Computed properties of Au6SnSb (Fm-3m)

Au6SnSb was built from Rh6SnSb (Fm-3m; itself a constructed crystal) by replacing Rh by Au.

How was it computed?
Structure relaxed by r2SCAN in our DFT code. Relaxed separately: PBEsol (our DFT code) and the machine-learned potential PET-OMat-S.

Computing times, on virtual CPUs of a shared AMD EPYC server
Method | k-points | One run
r2SCAN (our DFT code) | 8×8×8 | 42 s on 1 CPU
PBEsol (our DFT code) | 8×8×8 | 27 s on 1 CPU
TPSS (VASP) | 8×8×8 | not given
mBEEF (VASP) | 8×8×8 | not given
HSE06 (our DFT code) | 7×7×7 | 58 s on 8 CPUs
PET-OMat-S | n/a | under 1 s on 1 CPU
One run is the wall time to compute the 8-atom cell from scratch, at fixed geometry with those k-points, plus any analysis of its bands, orbitals and charges, which differs between methods.

The resistivity is only the part that phonons cause in a perfect, ordered crystal, by the Boltzmann equation with harmonic phonons and no thermal expansion. In tests, half of 74 compounds measured 1.1 to 2 times r2SCAN's value, or 1.2 to 2.1 times PBEsol's, in part from their defects. A quarter measured more, carbides often several times as much, and a few about a third less than was computed. Spin-orbit coupling is left out, and can matter with Au: in tests with Ta, W, Re, Ir and Pt, leaving it out put the resistivity 4 to 36% low.

What does the calculation predict?
Property | r2SCAN | PBEsol | PET-OMat-S
Formation energy (eV/atom) | 0.076 | 0.008 | 0.004
Volume per atom (Å³) | 19.27 | 18.72 | 19.84
Resistivity from phonons at 300 K (mean over directions), in μΩ cm | n/a | 23.7 | n/a
Bulk modulus (GPa) | n/a | 131 | 95

It has no band gap in r2SCAN, and the states at the Fermi level are mainly Au s, Au d and Sn p. It has none in HSE06 either.

What is known of its stability?
At 0 K, r2SCAN finds an imaginary vibration in a supercell of 64 atoms, which may only come from too few k-points, though PBEsol finds no imaginary vibration in a supercell of 64 atoms. In r2SCAN it is unstable against its elements.

Where are the atoms?
The crystal is cubic, Fm-3m (No. 225), with a = 8.511 Å. Its sites are Au 24d (0, 1/4, 1/4); Sn 4a (0, 0, 0); Sb 4b (0, 0, 1/2).